Relaxed surfaces of Ce2Ni3Si5 (Ibam)

Miller indices refer to the conventional cell with roughly a = 9.6 Å, b = 11.3 Å, c = 5.7 Å. A slab's termination, or an adsorbate's site, needn't be the most stable one. Unless it was free, the lattice is the bulk crystal's, which may come from another functional.

A (101) slab with H added as an adsorbate (16 Ce, 1 H, 24 Ni and 40 Si atoms, net moment 0.7 μB), relaxed in r2SCAN with the first 40 atoms held:
81
Lattice="11.2085 0 0 0 11.2964 0 0 0 24.345" pbc="T T F"
Si 3.726 4.365 6.796
Si 9.33 10.013 6.796
Ce 4.482 1.46 7.042
Ce 10.086 7.108 7.042
Ni 8.932 4.122 7.072
Ni 3.327 9.77 7.072
Si 7.415 2.364 7.245
Si 1.81 8.012 7.245
Si 1.769 0.105 7.329
Ce 10.373 1.45 7.262
Si 1.869 3.02 7.299
Si 7.373 5.753 7.329
Ce 4.769 7.098 7.262
Si 7.474 8.668 7.299
Ni 1.912 5.634 7.505
Ni 7.516 11.282 7.505
Si 11.164 4.421 7.615
Si 5.559 10.069 7.615
Ni 5.824 4.07 7.801
Ni 0.22 9.718 7.801
Ni 2.09 1.56 9.094
Ni 7.695 7.208 9.094
Si 8.01 1.239 9.331
Si 2.405 6.887 9.331
Si 6.058 2.666 9.623
Ce 8.762 4.169 9.573
Si 6.056 5.613 9.592
Si 0.453 8.314 9.623
Ce 3.158 9.818 9.573
Si 0.452 11.261 9.592
Si 0.425 3.05 9.669
Ni 0.42 5.586 9.711
Si 6.029 8.699 9.669
Ni 6.025 11.234 9.711
Ce 3.365 4.184 9.82
Ce 8.969 9.832 9.82
Si 4.133 1.235 10.153
Si 9.737 6.883 10.153
Ni 10.041 1.503 10.414
Ni 4.436 7.151 10.414
Ni 6.181 4.141 11.43
Ni 0.589 9.794 11.434
Si 0.901 4.409 11.715
Si 6.512 10.064 11.686
Ce 1.658 1.456 12.027
Ce 7.276 7.112 12.015
Ni 4.602 0.03 12.132
Ni 10.2 5.685 12.119
Si 4.583 2.601 12.196
Si 10.175 2.987 12.228
Si 4.572 5.694 12.249
Ce 1.875 7.139 12.23
Si 10.209 8.249 12.172
Si 4.582 8.645 12.202
Si 10.186 0.031 12.265
Ce 7.474 1.478 12.272
Si 8.207 4.403 12.51
Si 2.607 10.04 12.534
Ni 8.546 9.73 12.749
Ni 2.939 4.13 12.827
Ni 4.883 7.238 13.994
Ni 10.393 1.58 14.06
Si 5.094 1.199 14.219
Si 10.671 6.846 14.188
Ni 8.717 5.646 14.332
Ni 3.123 11.294 14.341
Si 3.153 2.556 14.536
Si 3.196 5.756 14.535
Si 8.775 8.261 14.533
Si 8.879 11.169 14.512
Si 8.824 3.301 14.602
Ce 5.801 4.214 14.595
Si 3.225 8.828 14.569
Ce 0.281 9.774 14.673
Ni 7.339 1.524 14.765
Ce 0.599 4.209 14.84
Ce 6.157 9.813 14.813
Si 1.278 1.249 15.043
Si 6.924 6.917 15.042
Ni 1.548 7.243 15.043
H 0.994 8.076 16.219

A (101) slab with H added as an adsorbate (16 Ce, 1 H, 24 Ni and 40 Si atoms, net moment 0.3 μB), relaxed in r2SCAN with the first 40 atoms held:
81
Lattice="11.2085 0 0 0 11.2964 0 0 0 24.345" pbc="T T F"
Si 3.726 4.365 6.796
Si 9.33 10.013 6.796
Ce 4.482 1.46 7.042
Ce 10.086 7.108 7.042
Ni 8.932 4.122 7.072
Ni 3.327 9.77 7.072
Si 7.415 2.364 7.245
Si 1.81 8.012 7.245
Si 1.769 0.105 7.329
Ce 10.373 1.45 7.262
Si 1.869 3.02 7.299
Si 7.373 5.753 7.329
Ce 4.769 7.098 7.262
Si 7.474 8.668 7.299
Ni 1.912 5.634 7.505
Ni 7.516 11.282 7.505
Si 11.164 4.421 7.615
Si 5.559 10.069 7.615
Ni 5.824 4.07 7.801
Ni 0.22 9.718 7.801
Ni 2.09 1.56 9.094
Ni 7.695 7.208 9.094
Si 8.01 1.239 9.331
Si 2.405 6.887 9.331
Si 6.058 2.666 9.623
Ce 8.762 4.169 9.573
Si 6.056 5.613 9.592
Si 0.453 8.314 9.623
Ce 3.158 9.818 9.573
Si 0.452 11.261 9.592
Si 0.425 3.05 9.669
Ni 0.42 5.586 9.711
Si 6.029 8.699 9.669
Ni 6.025 11.234 9.711
Ce 3.365 4.184 9.82
Ce 8.969 9.832 9.82
Si 4.133 1.235 10.153
Si 9.737 6.883 10.153
Ni 10.041 1.503 10.414
Ni 4.436 7.151 10.414
Ni 6.204 4.139 11.429
Ni 0.587 9.79 11.436
Si 0.892 4.415 11.697
Si 6.505 10.064 11.694
Ce 1.662 1.465 12.025
Ni 4.611 0.058 12.128
Ce 7.245 7.114 12.055
Si 10.19 0.045 12.25
Si 4.605 2.59 12.173
Si 10.18 2.981 12.228
Si 4.568 5.659 12.229
Ni 10.208 5.724 12.153
Si 10.21 8.232 12.179
Si 4.572 8.656 12.204
Ce 7.482 1.478 12.275
Ce 1.885 7.128 12.272
Si 8.234 4.415 12.526
Si 2.62 10.064 12.51
Ni 8.558 9.748 12.712
Ni 2.935 4.075 12.759
Ni 4.808 7.222 13.999
Ni 10.411 1.576 14.051
Si 5.084 1.209 14.223
Si 10.711 6.872 14.237
Ni 3.116 0.017 14.34
Ni 8.731 5.692 14.366
Si 3.165 2.6 14.545
Ce 5.862 4.167 14.545
Si 3.283 5.548 14.507
Si 8.817 8.299 14.467
Si 8.874 11.173 14.509
Si 8.824 3.289 14.618
Si 3.236 8.936 14.588
Ce 0.284 9.851 14.583
Ni 7.321 1.512 14.773
Ce 0.558 4.18 14.804
Ni 1.731 7.177 14.778
Ce 6.156 9.829 14.827
Si 1.301 1.28 15.061
Si 6.9 6.943 15.088
H 6.781 7.642 16.451

A (101) slab with S added as an adsorbate (16 Ce, 24 Ni, 1 S and 40 Si atoms), relaxed in r2SCAN with the first 40 atoms held:
81
Lattice="11.2085 0 0 0 11.2964 0 0 0 24.345" pbc="T T F"
Si 3.726 4.365 6.796
Si 9.33 10.013 6.796
Ce 4.482 1.46 7.042
Ce 10.086 7.108 7.042
Ni 8.932 4.122 7.072
Ni 3.327 9.77 7.072
Si 7.415 2.364 7.245
Si 1.81 8.012 7.245
Si 1.769 0.105 7.329
Ce 10.373 1.45 7.262
Si 1.869 3.02 7.299
Si 7.373 5.753 7.329
Ce 4.769 7.098 7.262
Si 7.474 8.668 7.299
Ni 1.912 5.634 7.505
Ni 7.516 11.282 7.505
Si 11.164 4.421 7.615
Si 5.559 10.069 7.615
Ni 5.824 4.07 7.801
Ni 0.22 9.718 7.801
Ni 2.09 1.56 9.094
Ni 7.695 7.208 9.094
Si 8.01 1.239 9.331
Si 2.405 6.887 9.331
Si 6.058 2.666 9.623
Ce 8.762 4.169 9.573
Si 6.056 5.613 9.592
Si 0.453 8.314 9.623
Ce 3.158 9.818 9.573
Si 0.452 11.261 9.592
Si 0.425 3.05 9.669
Ni 0.42 5.586 9.711
Si 6.029 8.699 9.669
Ni 6.025 11.234 9.711
Ce 3.365 4.184 9.82
Ce 8.969 9.832 9.82
Si 4.133 1.235 10.153
Si 9.737 6.883 10.153
Ni 10.041 1.503 10.414
Ni 4.436 7.151 10.414
Ni 6.207 4.143 11.406
Ni 0.619 9.793 11.447
Si 0.877 4.405 11.701
Si 6.507 10.073 11.678
Ce 1.681 1.446 12.042
Ce 7.3 7.122 12.026
Ni 10.177 5.711 12.126
Ni 4.597 0.028 12.157
Si 4.595 2.647 12.159
Si 10.168 2.961 12.231
Si 4.59 5.662 12.219
Si 10.205 8.289 12.158
Si 4.608 8.63 12.18
Si 10.204 0.015 12.267
Ce 7.478 1.465 12.269
Ce 1.844 7.107 12.259
Si 8.213 4.395 12.498
Si 2.644 10.032 12.595
Ni 8.529 9.758 12.707
Ni 2.935 4.13 12.792
Ni 4.941 7.197 13.957
Ni 10.333 1.545 14.074
Si 5.102 1.289 14.153
Si 10.529 6.916 14.216
Ni 8.688 5.592 14.347
Ni 3.127 0.136 14.391
Si 8.849 11.088 14.544
Si 3.15 2.651 14.564
Si 8.799 3.271 14.598
Ce 5.86 4.237 14.584
Si 3.287 5.649 14.584
Si 3.174 8.46 14.588
Si 8.752 8.466 14.594
Ce 0.382 9.84 14.695
Ni 7.347 1.476 14.771
Ce 0.509 4.224 14.778
Ni 1.478 6.996 14.808
Ce 5.978 9.83 14.841
Si 1.235 1.37 15.016
Si 6.981 6.963 15.038
S 3.358 9.98 16.115

A (101) slab with S added as an adsorbate (16 Ce, 24 Ni, 1 S and 40 Si atoms, net moment 0.2 μB), relaxed in r2SCAN with the first 40 atoms held:
81
Lattice="11.2085 0 0 0 11.2964 0 0 0 24.345" pbc="T T F"
Si 3.726 4.365 6.796
Si 9.33 10.013 6.796
Ce 4.482 1.46 7.042
Ce 10.086 7.108 7.042
Ni 8.932 4.122 7.072
Ni 3.327 9.77 7.072
Si 7.415 2.364 7.245
Si 1.81 8.012 7.245
Si 1.769 0.105 7.329
Ce 10.373 1.45 7.262
Si 1.869 3.02 7.299
Si 7.373 5.753 7.329
Ce 4.769 7.098 7.262
Si 7.474 8.668 7.299
Ni 1.912 5.634 7.505
Ni 7.516 11.282 7.505
Si 11.164 4.421 7.615
Si 5.559 10.069 7.615
Ni 5.824 4.07 7.801
Ni 0.22 9.718 7.801
Ni 2.09 1.56 9.094
Ni 7.695 7.208 9.094
Si 8.01 1.239 9.331
Si 2.405 6.887 9.331
Si 6.058 2.666 9.623
Ce 8.762 4.169 9.573
Si 6.056 5.613 9.592
Si 0.453 8.314 9.623
Ce 3.158 9.818 9.573
Si 0.452 11.261 9.592
Si 0.425 3.05 9.669
Ni 0.42 5.586 9.711
Si 6.029 8.699 9.669
Ni 6.025 11.234 9.711
Ce 3.365 4.184 9.82
Ce 8.969 9.832 9.82
Si 4.133 1.235 10.153
Si 9.737 6.883 10.153
Ni 10.041 1.503 10.414
Ni 4.436 7.151 10.414
Ni 6.207 4.147 11.439
Ni 0.604 9.792 11.427
Si 0.89 4.413 11.694
Si 6.511 10.06 11.699
Ce 1.655 1.466 12.029
Ce 7.247 7.118 12.012
Ni 4.619 0.064 12.132
Ni 10.211 5.731 12.14
Si 10.2 0.017 12.243
Si 4.606 2.595 12.167
Si 10.171 2.987 12.232
Si 4.57 5.663 12.245
Si 10.223 8.256 12.168
Si 4.577 8.641 12.219
Ce 7.475 1.487 12.274
Ce 1.885 7.126 12.257
Si 8.233 4.429 12.543
Si 2.636 10.064 12.507
Ni 2.929 4.07 12.746
Ni 8.554 9.718 12.8
Ni 4.738 7.213 14.034
Ni 10.379 1.554 14.053
Si 5.073 1.217 14.222
Si 10.745 6.856 14.191
Ni 3.104 0.019 14.345
Ni 8.715 5.744 14.373
Si 3.153 2.609 14.546
Si 3.241 5.498 14.507
Si 8.738 8.173 14.513
Si 8.82 11.205 14.503
Si 8.817 3.311 14.631
Ce 5.845 4.172 14.592
Si 3.225 8.949 14.595
Ce 0.291 9.835 14.601
Ni 7.313 1.552 14.755
Ce 0.536 4.167 14.823
Ni 1.761 7.172 14.78
Ce 6.159 9.829 14.864
Si 6.805 6.882 15.031
Si 1.285 1.279 15.06
S 8.995 9.699 16.204

A (101) slab with S added as an adsorbate (16 Ce, 24 Ni, 1 S and 40 Si atoms, net moment 1.2 μB), relaxed in r2SCAN with the first 40 atoms held:
81
Lattice="11.2085 0 0 0 11.2964 0 0 0 24.345" pbc="T T F"
Si 3.726 4.365 6.796
Si 9.33 10.013 6.796
Ce 4.482 1.46 7.042
Ce 10.086 7.108 7.042
Ni 8.932 4.122 7.072
Ni 3.327 9.77 7.072
Si 7.415 2.364 7.245
Si 1.81 8.012 7.245
Si 1.769 0.105 7.329
Ce 10.373 1.45 7.262
Si 1.869 3.02 7.299
Si 7.373 5.753 7.329
Ce 4.769 7.098 7.262
Si 7.474 8.668 7.299
Ni 1.912 5.634 7.505
Ni 7.516 11.282 7.505
Si 11.164 4.421 7.615
Si 5.559 10.069 7.615
Ni 5.824 4.07 7.801
Ni 0.22 9.718 7.801
Ni 2.09 1.56 9.094
Ni 7.695 7.208 9.094
Si 8.01 1.239 9.331
Si 2.405 6.887 9.331
Si 6.058 2.666 9.623
Ce 8.762 4.169 9.573
Si 6.056 5.613 9.592
Si 0.453 8.314 9.623
Ce 3.158 9.818 9.573
Si 0.452 11.261 9.592
Si 0.425 3.05 9.669
Ni 0.42 5.586 9.711
Si 6.029 8.699 9.669
Ni 6.025 11.234 9.711
Ce 3.365 4.184 9.82
Ce 8.969 9.832 9.82
Si 4.133 1.235 10.153
Si 9.737 6.883 10.153
Ni 10.041 1.503 10.414
Ni 4.436 7.151 10.414
Ni 6.195 4.148 11.431
Ni 0.607 9.766 11.41
Si 0.895 4.417 11.679
Si 6.507 10.055 11.737
Ce 1.668 1.466 12.013
Ce 7.256 7.101 12.025
Ni 4.588 0.045 12.117
Ni 10.205 5.684 12.133
Si 10.229 0.018 12.197
Si 4.591 2.614 12.153
Si 10.184 2.984 12.204
Si 10.182 8.268 12.2
Si 4.57 8.624 12.242
Ce 7.47 1.477 12.252
Si 4.569 5.668 12.265
Ce 1.864 7.121 12.267
Si 8.223 4.385 12.538
Si 2.61 10.052 12.5
Ni 2.914 4.082 12.725
Ni 8.551 9.812 12.926
Ni 10.478 1.569 13.993
Ni 4.737 7.195 14.079
Si 5.032 1.225 14.179
Si 10.704 6.849 14.216
Ni 3.093 0.002 14.324
Ni 8.718 5.65 14.338
Si 3.151 2.654 14.537
Si 3.248 5.463 14.519
Si 8.748 8.171 14.548
Si 8.865 0.116 14.574
Si 8.785 3.141 14.606
Ce 5.878 4.139 14.594
Si 3.221 8.949 14.598
Ce 0.243 9.852 14.571
Ce 0.502 4.149 14.806
Ni 1.76 7.151 14.755
Ce 6.167 9.879 14.878
Si 1.318 1.269 15.036
Si 6.859 6.888 15.042
Ni 7.09 1.567 15.064
S 7.903 0.044 16.528

A (101) slab (16 Ce, 24 Ni and 40 Si atoms), relaxed in r2SCAN with the first 40 atoms held:
80
Lattice="11.2085 0 0 0 11.2964 0 0 0 24.345" pbc="T T F"
Si 3.726 4.365 6.796
Si 9.33 10.013 6.796
Ce 4.482 1.46 7.042
Ce 10.086 7.108 7.042
Ni 8.932 4.122 7.072
Ni 3.327 9.77 7.072
Si 7.415 2.364 7.245
Si 1.81 8.012 7.245
Si 1.769 0.105 7.329
Ce 10.373 1.45 7.262
Si 1.869 3.02 7.299
Si 7.373 5.753 7.329
Ce 4.769 7.098 7.262
Si 7.474 8.668 7.299
Ni 1.912 5.634 7.505
Ni 7.516 11.282 7.505
Si 11.164 4.421 7.615
Si 5.559 10.069 7.615
Ni 5.824 4.07 7.801
Ni 0.22 9.718 7.801
Ni 2.09 1.56 9.094
Ni 7.695 7.208 9.094
Si 8.01 1.239 9.331
Si 2.405 6.887 9.331
Si 6.058 2.666 9.623
Ce 8.762 4.169 9.573
Si 6.056 5.613 9.592
Si 0.453 8.314 9.623
Ce 3.158 9.818 9.573
Si 0.452 11.261 9.592
Si 0.425 3.05 9.669
Ni 0.42 5.586 9.711
Si 6.029 8.699 9.669
Ni 6.025 11.234 9.711
Ce 3.365 4.184 9.82
Ce 8.969 9.832 9.82
Si 4.133 1.235 10.153
Si 9.737 6.883 10.153
Ni 10.041 1.503 10.414
Ni 4.436 7.151 10.414
Ni 6.194 4.145 11.431
Ni 0.59 9.794 11.431
Si 0.895 4.413 11.691
Si 6.5 10.061 11.691
Ce 1.663 1.464 12.024
Ce 7.267 7.113 12.024
Ni 4.607 0.061 12.134
Ni 10.211 5.709 12.134
Si 4.601 2.597 12.176
Si 10.178 2.983 12.222
Si 10.205 8.246 12.175
Si 4.573 8.631 12.222
Si 10.179 0.036 12.253
Ce 7.472 1.479 12.274
Si 4.575 5.685 12.254
Ce 1.868 7.127 12.274
Si 8.225 4.409 12.514
Si 2.621 10.057 12.514
Ni 2.937 4.089 12.751
Ni 8.541 9.737 12.751
Ni 10.413 1.579 14.044
Ni 4.809 7.228 14.044
Si 5.07 1.227 14.231
Si 10.674 6.876 14.23
Ni 3.114 0.014 14.34
Ni 8.718 5.663 14.339
Si 3.157 2.63 14.546
Si 3.261 5.545 14.517
Si 8.761 8.278 14.546
Si 8.864 11.194 14.516
Si 8.82 3.283 14.6
Ce 5.863 4.198 14.581
Si 3.216 8.931 14.601
Ce 0.258 9.846 14.581
Ni 7.301 1.525 14.775
Ce 0.543 4.189 14.801
Ni 1.697 7.172 14.771
Ce 6.148 9.837 14.802
Si 1.301 1.283 15.047
Si 6.905 6.931 15.047
